Relaxed structures from a DFT study of an adlayer of Cp on Ru(10-15)

They can include metastable forms and reference structures, such as a clean host or a free molecule. Learned potentials proposed many of the starting structures, and made any amorphous part.

A slab (C25H25Ru80), relaxed in rev-vdW-DF2 with the first 40 atoms held:
130
Lattice="12.5651 0 0 -1.1695 10.7792 0 0 0 25" pbc="T T F"
Ru 6.883 0.747 6
Ru 6.591 3.442 6
Ru 6.299 6.136 6
Ru 6.006 8.831 6
Ru 0.308 0.034 6.134
Ru 0.016 2.728 6.134
Ru -0.276 5.423 6.134
Ru -0.569 8.118 6.134
Ru 4.544 1.856 6.803
Ru 4.252 4.551 6.803
Ru 3.96 7.246 6.803
Ru 3.667 9.941 6.803
Ru 10.535 1.143 6.937
Ru 10.242 3.838 6.937
Ru 9.95 6.533 6.937
Ru 9.657 9.227 6.937
Ru 2.498 0.271 7.607
Ru 2.205 2.966 7.607
Ru 1.913 5.661 7.607
Ru 1.621 8.355 7.607
Ru 8.196 2.252 7.741
Ru 7.903 4.947 7.741
Ru 7.611 7.642 7.741
Ru 7.318 10.337 7.741
Ru 0.159 1.381 8.411
Ru -0.134 4.075 8.411
Ru -0.426 6.77 8.411
Ru -0.718 9.465 8.411
Ru 6.149 0.667 8.544
Ru 5.857 3.362 8.544
Ru 5.564 6.057 8.544
Ru 5.272 8.752 8.544
Ru 10.385 2.49 9.214
Ru 10.092 5.185 9.214
Ru 9.8 7.88 9.214
Ru 9.508 10.574 9.214
Ru 3.81 1.777 9.348
Ru 3.518 4.471 9.348
Ru 3.225 7.166 9.348
Ru 2.933 9.861 9.348
Ru 8.344 0.899 10.007
Ru 8.047 3.596 10.004
Ru 7.773 6.306 10.029
Ru 7.468 8.989 10.008
Ru 1.757 0.191 10.109
Ru 1.487 2.894 10.133
Ru 1.188 5.579 10.123
Ru 0.896 8.276 10.123
Ru 5.981 2.023 10.776
Ru 5.703 4.707 10.766
Ru 5.406 7.402 10.783
Ru 5.099 10.097 10.769
Ru 11.965 1.297 10.942
Ru 11.7 3.981 10.925
Ru 11.086 9.387 10.939
Ru 11.386 6.682 10.95
Ru 3.934 0.427 11.583
Ru 3.635 3.127 11.644
Ru 3.335 5.804 11.613
Ru 3.049 8.509 11.648
Ru 9.643 2.408 11.685
Ru 9.344 5.093 11.701
Ru 8.756 10.499 11.736
Ru 9.046 7.778 11.834
Ru 1.332 4.239 12.334
Ru 1.01 6.944 12.311
Ru 1.619 1.549 12.359
Ru 6.942 6.179 12.449
Ru 0.732 9.607 12.365
Ru 7.534 0.811 12.498
Ru 7.226 3.532 12.497
Ru 6.622 8.918 12.474
Ru 11.595 5.325 13.131
Ru 11.417 8.013 13.114
Ru 11.874 2.693 13.162
Ru 4.327 10.028 13.246
Ru 10.979 10.707 13.157
Ru 5.283 1.921 13.347
Ru 4.951 4.687 13.312
Ru 4.648 7.34 13.308
C 8.391 8.948 13.831
H 9.553 2.049 14.106
C 9.059 7.69 14.139
H 7.305 8.989 14.229
C 8.474 2.009 14.261
H 8.504 6.762 14.33
C 9.273 10.054 14.341
C 1.638 0.346 14.359
C 2.42 1.57 14.391
C 1.372 9.967 14.423
C 7.68 3.197 14.581
C 7.76 0.824 14.662
C 3.8 1.214 14.728
C 2.736 10.507 14.655
H 10.01 0.17 14.779
H 2.045 2.487 14.82
H 0.663 0.347 14.89
C 10.29 7.973 14.879
H 8.171 4.099 14.957
C 0.623 4.308 15
H 1.708 4.413 14.998
H 1.063 9.066 14.967
C 10.4 9.41 14.994
H 7.046 10.695 15.041
C 6.483 1.263 15.196
C 6.423 2.682 15.164
C -0.099 3.063 15.216
C 10.948 4.847 15.227
C -0.288 5.409 15.175
C 3.452 6.47 15.222
H 2.367 6.553 15.228
C 11.083 3.403 15.284
C 4.197 5.208 15.28
C 5.596 5.581 15.311
C 5.663 7.038 15.352
H 10.042 5.367 15.531
H 0.021 6.415 15.453
C 4.34 7.556 15.468
H 3.272 10.044 15.5
H 6.57 7.585 15.604
H 4.118 1.675 15.677
H 0.333 2.175 15.67
H 10.315 2.753 15.693
H 3.78 4.292 15.71
H 6.412 4.994 15.72
H 10.672 7.314 15.659
H 5.78 3.232 15.845
H 4.068 8.544 15.819
H 10.946 9.86 15.827
H 5.909 0.654 15.89

A slab (C25H25Ru80), relaxed in rev-vdW-DF2 with the first 40 atoms held:
130
Lattice="12.5651 0 0 -1.1695 10.7792 0 0 0 25" pbc="T T F"
Ru 6.883 0.747 6
Ru 6.591 3.442 6
Ru 6.299 6.136 6
Ru 6.006 8.831 6
Ru 0.308 0.034 6.134
Ru 0.016 2.728 6.134
Ru -0.276 5.423 6.134
Ru -0.569 8.118 6.134
Ru 4.544 1.856 6.803
Ru 4.252 4.551 6.803
Ru 3.96 7.246 6.803
Ru 3.667 9.941 6.803
Ru 10.535 1.143 6.937
Ru 10.242 3.838 6.937
Ru 9.95 6.533 6.937
Ru 9.657 9.227 6.937
Ru 2.498 0.271 7.607
Ru 2.205 2.966 7.607
Ru 1.913 5.661 7.607
Ru 1.621 8.355 7.607
Ru 8.196 2.252 7.741
Ru 7.903 4.947 7.741
Ru 7.611 7.642 7.741
Ru 7.318 10.337 7.741
Ru 0.159 1.381 8.411
Ru -0.134 4.075 8.411
Ru -0.426 6.77 8.411
Ru -0.718 9.465 8.411
Ru 6.149 0.667 8.544
Ru 5.857 3.362 8.544
Ru 5.564 6.057 8.544
Ru 5.272 8.752 8.544
Ru 10.385 2.49 9.214
Ru 10.092 5.185 9.214
Ru 9.8 7.88 9.214
Ru 9.508 10.574 9.214
Ru 3.81 1.777 9.348
Ru 3.518 4.471 9.348
Ru 3.225 7.166 9.348
Ru 2.933 9.861 9.348
Ru 8.344 0.898 10.007
Ru 8.047 3.596 10.004
Ru 7.773 6.306 10.029
Ru 7.467 8.989 10.008
Ru 1.757 0.191 10.109
Ru 1.487 2.894 10.133
Ru 1.188 5.579 10.123
Ru 0.897 8.276 10.123
Ru 5.981 2.023 10.776
Ru 5.703 4.707 10.766
Ru 5.406 7.402 10.783
Ru 5.1 10.097 10.769
Ru 11.966 1.296 10.941
Ru 11.7 3.981 10.925
Ru 11.386 6.682 10.95
Ru 11.086 9.387 10.939
Ru 3.934 0.427 11.582
Ru 3.635 3.127 11.644
Ru 3.335 5.804 11.613
Ru 3.049 8.508 11.649
Ru 9.643 2.408 11.686
Ru 9.344 5.093 11.701
Ru 8.757 10.499 11.736
Ru 9.046 7.778 11.833
Ru 1.332 4.239 12.335
Ru 1.01 6.944 12.311
Ru 1.619 1.548 12.359
Ru 6.942 6.179 12.45
Ru 0.732 9.606 12.365
Ru 7.535 0.811 12.498
Ru 7.226 3.531 12.497
Ru 6.622 8.918 12.474
Ru 11.595 5.325 13.131
Ru 11.418 8.012 13.114
Ru 11.874 2.692 13.161
Ru 4.328 10.028 13.246
Ru 10.98 10.706 13.157
Ru 5.284 1.92 13.347
Ru 4.95 4.687 13.312
Ru 4.649 7.34 13.308
C 8.393 8.948 13.831
H 9.554 2.048 14.107
C 9.061 7.689 14.139
H 7.307 8.989 14.228
C 8.475 2.008 14.262
H 8.506 6.761 14.328
C 9.275 10.053 14.341
C 1.638 0.344 14.358
C 2.422 1.568 14.39
C 1.371 9.965 14.423
C 7.68 3.195 14.581
C 7.762 0.822 14.663
C 3.801 1.21 14.728
C 2.736 10.503 14.655
H 10.012 0.169 14.778
H 2.048 2.485 14.82
H 0.665 0.347 14.891
C 10.291 7.972 14.879
H 8.171 4.097 14.958
C 0.625 4.308 14.998
H 1.711 4.414 14.997
H 1.062 9.064 14.967
C 10.401 9.41 14.995
H 7.047 10.693 15.041
C 6.484 1.261 15.196
C 6.423 2.68 15.164
C -0.096 3.063 15.215
C 10.951 4.847 15.228
C -0.285 5.409 15.174
C 3.458 6.475 15.225
H 2.373 6.561 15.235
C 11.086 3.402 15.284
C 4.199 5.21 15.281
C 5.6 5.578 15.31
C 5.672 7.035 15.349
H 10.045 5.366 15.533
H 0.023 6.415 15.452
C 4.351 7.557 15.47
H 3.271 10.04 15.501
H 6.581 7.578 15.599
H 4.119 1.672 15.677
H 0.336 2.174 15.668
H 10.318 2.752 15.693
H 3.779 4.295 15.712
H 6.414 4.988 15.718
H 10.673 7.313 15.658
H 5.78 3.229 15.845
H 4.084 8.546 15.821
H 10.947 9.859 15.828
H 5.909 0.651 15.889

A slab (C25H25Ru80), relaxed in rev-vdW-DF2 with the first 40 atoms held:
130
Lattice="12.5651 0 0 -1.1695 10.7792 0 0 0 25" pbc="T T F"
Ru 6.883 0.747 6
Ru 6.591 3.442 6
Ru 6.299 6.136 6
Ru 6.006 8.831 6
Ru 0.308 0.034 6.134
Ru 0.016 2.728 6.134
Ru -0.276 5.423 6.134
Ru -0.569 8.118 6.134
Ru 4.544 1.856 6.803
Ru 4.252 4.551 6.803
Ru 3.96 7.246 6.803
Ru 3.667 9.941 6.803
Ru 10.535 1.143 6.937
Ru 10.242 3.838 6.937
Ru 9.95 6.533 6.937
Ru 9.657 9.227 6.937
Ru 2.498 0.271 7.607
Ru 2.205 2.966 7.607
Ru 1.913 5.661 7.607
Ru 1.621 8.355 7.607
Ru 8.196 2.252 7.741
Ru 7.903 4.947 7.741
Ru 7.611 7.642 7.741
Ru 7.318 10.337 7.741
Ru 0.159 1.381 8.411
Ru -0.134 4.075 8.411
Ru -0.426 6.77 8.411
Ru -0.718 9.465 8.411
Ru 6.149 0.667 8.544
Ru 5.857 3.362 8.544
Ru 5.564 6.057 8.544
Ru 5.272 8.752 8.544
Ru 10.385 2.49 9.214
Ru 10.092 5.185 9.214
Ru 9.8 7.88 9.214
Ru 9.508 10.574 9.214
Ru 3.81 1.777 9.348
Ru 3.518 4.471 9.348
Ru 3.225 7.166 9.348
Ru 2.933 9.861 9.348
Ru 8.344 0.898 10.007
Ru 8.047 3.595 10.004
Ru 7.773 6.306 10.029
Ru 7.467 8.989 10.008
Ru 1.757 0.19 10.109
Ru 1.487 2.893 10.133
Ru 1.187 5.579 10.123
Ru 0.896 8.276 10.123
Ru 5.981 2.022 10.777
Ru 5.703 4.707 10.766
Ru 5.406 7.402 10.782
Ru 5.099 10.097 10.769
Ru 11.966 1.296 10.942
Ru 11.7 3.981 10.925
Ru 11.085 9.386 10.939
Ru 11.386 6.681 10.95
Ru 3.934 0.426 11.583
Ru 3.635 3.126 11.645
Ru 3.334 5.803 11.613
Ru 3.049 8.508 11.65
Ru 9.643 2.407 11.686
Ru 9.344 5.092 11.701
Ru 8.756 10.499 11.735
Ru 9.046 7.778 11.835
Ru 1.332 4.238 12.334
Ru 1.01 6.942 12.311
Ru 1.618 1.548 12.358
Ru 0.732 9.605 12.365
Ru 7.536 0.811 12.499
Ru 7.226 3.53 12.498
Ru 6.94 6.178 12.45
Ru 6.622 8.916 12.472
Ru 11.595 5.322 13.131
Ru 11.416 8.009 13.114
Ru 11.874 2.691 13.162
Ru 4.328 10.027 13.247
Ru 10.977 10.703 13.158
Ru 5.282 1.919 13.347
Ru 4.949 4.684 13.311
Ru 4.648 7.338 13.309
C 8.393 8.936 13.829
H 9.552 2.026 14.11
C 9.059 7.678 14.14
H 7.307 8.977 14.226
C 8.473 1.989 14.264
H 8.504 6.749 14.327
C 9.275 10.042 14.34
C 1.634 0.337 14.357
C 2.417 1.561 14.39
C 1.368 9.958 14.423
C 7.681 3.181 14.58
C 7.756 0.808 14.667
C 3.796 1.204 14.727
C 2.733 10.497 14.655
H 10.009 0.155 14.781
H 2.042 2.477 14.821
H 0.66 0.34 14.891
C 10.289 7.96 14.88
H 8.175 4.08 14.96
C 0.618 4.297 15.01
H 1.704 4.402 15.01
H 1.059 9.058 14.967
C 10.4 9.398 14.995
H 7.038 10.675 15.043
C 6.48 1.25 15.199
C 6.423 2.67 15.164
C -0.105 3.054 15.221
C 10.944 4.839 15.224
C -0.291 5.399 15.179
C 3.457 6.468 15.222
H 2.372 6.553 15.23
C 11.077 3.394 15.281
C 4.199 5.203 15.281
C 5.6 5.572 15.313
C 5.671 7.029 15.354
H 10.036 5.359 15.527
H 0.018 6.404 15.457
C 4.349 7.552 15.47
H 3.266 10.033 15.501
H 6.58 7.572 15.605
H 4.115 1.667 15.675
H 0.325 2.163 15.672
H 10.306 2.745 15.687
H 3.78 4.287 15.709
H 6.415 4.982 15.718
H 10.672 7.301 15.659
H 5.782 3.222 15.845
H 4.083 8.541 15.822
H 10.947 9.847 15.827
H 5.903 0.643 15.892

A slab (C30H30Ru80), relaxed in rev-vdW-DF2 with the first 40 atoms held:
140
Lattice="12.5651 0 0 -1.1695 10.7792 0 0 0 25" pbc="T T F"
Ru 6.883 0.747 6
Ru 6.591 3.442 6
Ru 6.299 6.136 6
Ru 6.006 8.831 6
Ru 0.308 0.034 6.134
Ru 0.016 2.728 6.134
Ru -0.276 5.423 6.134
Ru -0.569 8.118 6.134
Ru 4.544 1.856 6.803
Ru 4.252 4.551 6.803
Ru 3.96 7.246 6.803
Ru 3.667 9.941 6.803
Ru 10.535 1.143 6.937
Ru 10.242 3.838 6.937
Ru 9.95 6.533 6.937
Ru 9.657 9.227 6.937
Ru 2.498 0.271 7.607
Ru 2.205 2.966 7.607
Ru 1.913 5.661 7.607
Ru 1.621 8.355 7.607
Ru 8.196 2.252 7.741
Ru 7.903 4.947 7.741
Ru 7.611 7.642 7.741
Ru 7.318 10.337 7.741
Ru 0.159 1.381 8.411
Ru -0.134 4.075 8.411
Ru -0.426 6.77 8.411
Ru -0.718 9.465 8.411
Ru 6.149 0.667 8.544
Ru 5.857 3.362 8.544
Ru 5.564 6.057 8.544
Ru 5.272 8.752 8.544
Ru 10.385 2.49 9.214
Ru 10.092 5.185 9.214
Ru 9.8 7.88 9.214
Ru 9.508 10.574 9.214
Ru 3.81 1.777 9.348
Ru 3.518 4.471 9.348
Ru 3.225 7.166 9.348
Ru 2.933 9.861 9.348
Ru 8.353 0.923 10.041
Ru 8.072 3.596 10.005
Ru 7.798 6.305 10.029
Ru 7.468 8.978 9.987
Ru 1.756 0.19 10.126
Ru 1.467 2.897 10.122
Ru 1.188 5.577 10.127
Ru 0.884 8.29 10.12
Ru 5.978 1.989 10.755
Ru 5.689 4.703 10.761
Ru 5.393 7.38 10.768
Ru 5.106 10.098 10.751
Ru 11.941 1.312 10.993
Ru 11.666 3.996 10.984
Ru 11.363 6.716 10.996
Ru 11.083 9.385 10.991
Ru 3.915 0.414 11.573
Ru 3.643 3.11 11.612
Ru 3.369 5.817 11.603
Ru 3.067 8.497 11.609
Ru 8.723 10.493 11.688
Ru 9.315 5.11 11.785
Ru 9.05 7.797 11.795
Ru 9.59 2.415 11.86
Ru 1.319 4.245 12.307
Ru 1.042 6.94 12.342
Ru 0.718 9.636 12.318
Ru 1.609 1.541 12.361
Ru 7.176 3.451 12.407
Ru 6.939 6.184 12.419
Ru 6.58 8.859 12.431
Ru 7.433 0.783 12.518
Ru 11.642 5.388 13.181
Ru 5.232 1.897 13.293
Ru 11.989 2.691 13.345
Ru 4.98 4.606 13.272
Ru 4.75 7.241 13.321
Ru 4.345 9.961 13.273
Ru 11.054 10.759 13.253
Ru 11.447 8.082 13.451
C 8.358 8.938 13.627
C 8.825 3.38 13.817
C 9.044 4.844 13.938
C 8.831 10.311 13.919
H 9.269 0.331 13.959
H 7.306 8.76 14.115
H 7.854 2.987 14.232
H 8.173 5.442 14.248
H 3.219 2.689 14.335
H 2.318 5.31 14.344
C 1.768 7.468 14.331
H 2.756 7.934 14.32
C 9.326 8.027 14.277
H 2.932 0.027 14.427
C 2.109 0.738 14.449
C 2.269 2.151 14.376
C 9.989 2.7 14.409
C 1.526 6.059 14.378
H 9.007 7.048 14.605
C 10.258 5.04 14.733
H 9.884 1.737 14.896
C 1.055 2.783 14.888
C 0.607 8.161 14.895
C 9.847 10.237 14.924
C 0.801 0.441 15.018
C 7.222 0.728 14.952
C 10.819 3.725 14.986
C 0.223 5.832 14.982
C 10.188 8.845 15.105
C 5.95 5.112 15.199
C 5.961 6.583 15.172
C 5.407 10.209 15.174
H 8.243 0.884 15.298
C 0.168 1.73 15.274
C 6.22 1.754 15.252
H 6.863 4.54 15.348
C -0.312 7.141 15.309
H 6.883 7.157 15.276
H 1.106 3.746 15.381
H 0.718 9.119 15.394
C 4.013 10.44 15.424
C 4.976 1.096 15.461
H 10.279 5.785 15.529
H 5.965 9.331 15.492
H 6.469 2.72 15.681
C 4.669 4.713 15.715
H 0.081 5.048 15.721
C 4.696 7.024 15.694
H 11.046 0.149 15.765
H -0.471 10.431 15.763
H 4.09 1.553 15.896
H 11.393 3.569 15.896
H 3.308 9.725 15.852
H 11.965 1.829 16.038
H 4.391 3.706 16.018
C 3.931 5.874 16.021
H 4.471 8.021 16.057
H 10.525 8.53 16.089
H 11.589 7.225 16.162
H 2.941 5.892 16.47

A slab (C30H30Ru80), relaxed in rev-vdW-DF2 with the first 40 atoms held:
140
Lattice="12.5651 0 0 -1.1695 10.7792 0 0 0 25" pbc="T T F"
Ru 6.883 0.747 6
Ru 6.591 3.442 6
Ru 6.299 6.136 6
Ru 6.006 8.831 6
Ru 0.308 0.034 6.134
Ru 0.016 2.728 6.134
Ru -0.276 5.423 6.134
Ru -0.569 8.118 6.134
Ru 4.544 1.856 6.803
Ru 4.252 4.551 6.803
Ru 3.96 7.246 6.803
Ru 3.667 9.941 6.803
Ru 10.535 1.143 6.937
Ru 10.242 3.838 6.937
Ru 9.95 6.533 6.937
Ru 9.657 9.227 6.937
Ru 2.498 0.271 7.607
Ru 2.205 2.966 7.607
Ru 1.913 5.661 7.607
Ru 1.621 8.355 7.607
Ru 8.196 2.252 7.741
Ru 7.903 4.947 7.741
Ru 7.611 7.642 7.741
Ru 7.318 10.337 7.741
Ru 0.159 1.381 8.411
Ru -0.134 4.075 8.411
Ru -0.426 6.77 8.411
Ru -0.718 9.465 8.411
Ru 6.149 0.667 8.544
Ru 5.857 3.362 8.544
Ru 5.564 6.057 8.544
Ru 5.272 8.752 8.544
Ru 10.385 2.49 9.214
Ru 10.092 5.185 9.214
Ru 9.8 7.88 9.214
Ru 9.508 10.574 9.214
Ru 3.81 1.777 9.348
Ru 3.518 4.471 9.348
Ru 3.225 7.166 9.348
Ru 2.933 9.861 9.348
Ru 8.364 0.907 10.025
Ru 8.059 3.609 9.999
Ru 7.784 6.297 10.021
Ru 7.477 8.999 9.995
Ru 1.77 0.193 10.129
Ru 1.472 2.901 10.124
Ru 1.188 5.582 10.131
Ru 0.888 8.288 10.12
Ru 5.1 10.094 10.747
Ru 5.981 1.991 10.771
Ru 5.682 4.696 10.766
Ru 5.397 7.39 10.783
Ru 11.947 1.317 10.957
Ru 11.658 4.009 10.953
Ru 11.363 6.708 10.956
Ru 11.074 9.402 10.953
Ru 3.95 0.425 11.62
Ru 3.656 3.082 11.627
Ru 3.361 5.819 11.627
Ru 3.075 8.508 11.623
Ru 9.6 2.432 11.781
Ru 9.295 5.127 11.803
Ru 9.024 7.818 11.79
Ru 8.707 10.51 11.794
Ru 1.296 4.242 12.307
Ru 1.003 6.941 12.348
Ru 0.71 9.627 12.305
Ru 7.529 0.781 12.448
Ru 1.577 1.56 12.358
Ru 7.215 3.435 12.407
Ru 6.967 6.173 12.435
Ru 6.629 8.836 12.404
Ru 12.157 0.02 13.163
Ru 11.897 2.701 13.247
Ru 11.572 5.411 13.16
Ru 4.94 4.594 13.257
Ru 4.715 7.243 13.303
Ru 11.338 8.088 13.251
Ru 4.4 9.976 13.313
Ru 5.315 1.868 13.361
C 8.647 4.928 13.941
C 8.098 10.329 13.901
C 8.351 3.47 14.115
C 7.756 8.888 14.113
C 9.693 2.795 14.197
C 9.087 8.177 14.166
H 8.499 0.272 14.264
H 7.876 5.633 14.336
C 2.071 2.233 14.403
H 3.026 2.755 14.36
C 1.596 7.528 14.376
H 2.596 7.964 14.371
H 2.705 0.098 14.493
C 1.893 0.817 14.499
C 9.991 5.145 14.535
H 2.117 5.376 14.495
C 1.33 6.129 14.477
C 9.422 10.519 14.537
H 9.685 1.85 14.731
C 10.609 3.833 14.705
H 9.066 7.235 14.704
C 10.026 9.197 14.69
C 0.413 8.253 14.845
C 0.858 2.874 14.895
C 0.573 0.548 15.049
H 7.715 3.177 14.961
C -0.004 5.945 15.032
H 7.159 8.69 15.016
C -0.042 1.839 15.282
H 0.879 3.859 15.341
C 5.558 5.066 15.336
C 5.506 6.535 15.349
C -0.548 7.274 15.25
H 0.479 9.248 15.271
H 10.649 0.406 15.401
C 4.757 1.108 15.418
H 6.503 4.533 15.422
H 10.067 5.841 15.374
H 6.414 7.137 15.384
C 3.724 10.431 15.364
H 11.139 3.687 15.645
H 10.534 9.039 15.641
H 2.899 9.747 15.577
C 5.105 10.137 15.637
H 3.825 1.588 15.693
C 6.04 1.647 15.746
H -0.213 5.176 15.775
H -0.764 10.52 15.761
C 6.95 0.579 15.879
H 5.512 9.161 15.871
H 11.7 1.961 15.983
C 4.353 4.612 15.966
C 4.29 6.899 16
H 11.238 7.437 15.992
H 6.216 2.663 16.081
H 7.994 0.675 16.179
H 4.106 3.579 16.192
C 3.592 5.725 16.349
H 3.978 7.904 16.268
H 2.621 5.694 16.842

A slab (C30H30Ru80), relaxed in rev-vdW-DF2 with the first 40 atoms held:
140
Lattice="12.5651 0 0 -1.1695 10.7792 0 0 0 25" pbc="T T F"
Ru 6.883 0.747 6
Ru 6.591 3.442 6
Ru 6.299 6.136 6
Ru 6.006 8.831 6
Ru 0.308 0.034 6.134
Ru 0.016 2.728 6.134
Ru -0.276 5.423 6.134
Ru -0.569 8.118 6.134
Ru 4.544 1.856 6.803
Ru 4.252 4.551 6.803
Ru 3.96 7.246 6.803
Ru 3.667 9.941 6.803
Ru 10.535 1.143 6.937
Ru 10.242 3.838 6.937
Ru 9.95 6.533 6.937
Ru 9.657 9.227 6.937
Ru 2.498 0.271 7.607
Ru 2.205 2.966 7.607
Ru 1.913 5.661 7.607
Ru 1.621 8.355 7.607
Ru 8.196 2.252 7.741
Ru 7.903 4.947 7.741
Ru 7.611 7.642 7.741
Ru 7.318 10.337 7.741
Ru 0.159 1.381 8.411
Ru -0.134 4.075 8.411
Ru -0.426 6.77 8.411
Ru -0.718 9.465 8.411
Ru 6.149 0.667 8.544
Ru 5.857 3.362 8.544
Ru 5.564 6.057 8.544
Ru 5.272 8.752 8.544
Ru 10.385 2.49 9.214
Ru 10.092 5.185 9.214
Ru 9.8 7.88 9.214
Ru 9.508 10.574 9.214
Ru 3.81 1.777 9.348
Ru 3.518 4.471 9.348
Ru 3.225 7.166 9.348
Ru 2.933 9.861 9.348
Ru 8.388 0.915 10.038
Ru 8.07 3.602 10.006
Ru 7.803 6.304 10.038
Ru 7.485 8.992 10.006
Ru 1.768 0.189 10.126
Ru 1.468 2.898 10.117
Ru 1.183 5.579 10.125
Ru 0.883 8.288 10.117
Ru 5.979 1.987 10.765
Ru 5.687 4.697 10.761
Ru 5.395 7.376 10.764
Ru 5.101 10.087 10.761
Ru 11.944 1.319 10.988
Ru 11.664 4 10.982
Ru 11.36 6.709 10.988
Ru 11.079 9.389 10.982
Ru 3.944 0.431 11.598
Ru 3.649 3.099 11.616
Ru 3.358 5.821 11.596
Ru 3.064 8.488 11.616
Ru 9.312 5.115 11.802
Ru 8.729 10.505 11.803
Ru 9.603 2.42 11.852
Ru 9.017 7.81 11.853
Ru 1.62 1.554 12.342
Ru 1.319 4.245 12.305
Ru 1.034 6.943 12.343
Ru 0.734 9.635 12.305
Ru 7.512 0.783 12.424
Ru 7.153 3.449 12.419
Ru 6.926 6.172 12.425
Ru 6.568 8.839 12.419
Ru 11.633 5.386 13.181
Ru 11.047 10.776 13.18
Ru 5.318 1.855 13.33
Ru 11.997 2.691 13.345
Ru 4.954 4.58 13.26
Ru 4.731 7.247 13.326
Ru 11.412 8.081 13.342
Ru 4.37 9.97 13.26
C 8.768 3.393 13.814
C 8.174 8.788 13.818
C 9.009 4.844 13.953
C 8.416 10.239 13.956
H 7.783 3.013 14.235
H 7.191 8.407 14.241
H 8.734 0.062 14.297
H 3.265 2.562 14.349
H 8.156 5.442 14.292
H 2.678 7.957 14.347
C 9.333 8.066 14.349
C 2.048 0.68 14.421
C 2.28 2.09 14.352
C 9.924 2.672 14.354
H 2.263 5.333 14.403
C 1.464 6.073 14.423
C 1.694 7.483 14.352
H 1.676 10.718 14.399
C 10.243 5.001 14.722
C 9.654 10.395 14.719
H 9.795 1.694 14.798
H 9.207 7.086 14.792
C 1.095 2.775 14.877
C 10.787 3.672 14.947
C 0.508 8.166 14.876
C 10.199 9.064 14.941
C 0.741 0.449 15.011
C 0.157 5.84 15.011
C 6.65 0.991 15.14
C 6.101 6.355 15.126
H 7.649 1.419 15.21
C 5.819 4.928 15.238
H 7.109 6.765 15.187
C 5.233 10.334 15.238
C 0.172 1.758 15.279
C -0.414 7.149 15.278
H 1.175 3.745 15.356
H 6.611 4.207 15.437
H 0.587 9.137 15.355
H 6.045 9.634 15.432
H 10.86 0.321 15.55
C 5.491 1.682 15.627
H 10.276 5.709 15.551
C 4.961 7.083 15.605
C 4.467 4.83 15.738
H 0.004 5.047 15.739
C 3.888 10.196 15.748
H -0.582 10.435 15.739
H 11.321 3.504 15.879
H 10.733 8.895 15.873
C 4.536 0.692 16.003
H 5.502 2.689 16.025
H 3.94 3.916 16.006
C 3.978 6.12 15.982
H 5.005 8.089 16.003
H 3.389 9.266 16.013
H 11.988 1.873 16.058
H 11.4 7.264 16.055
H 3.561 0.898 16.435
H 3.006 6.355 16.407
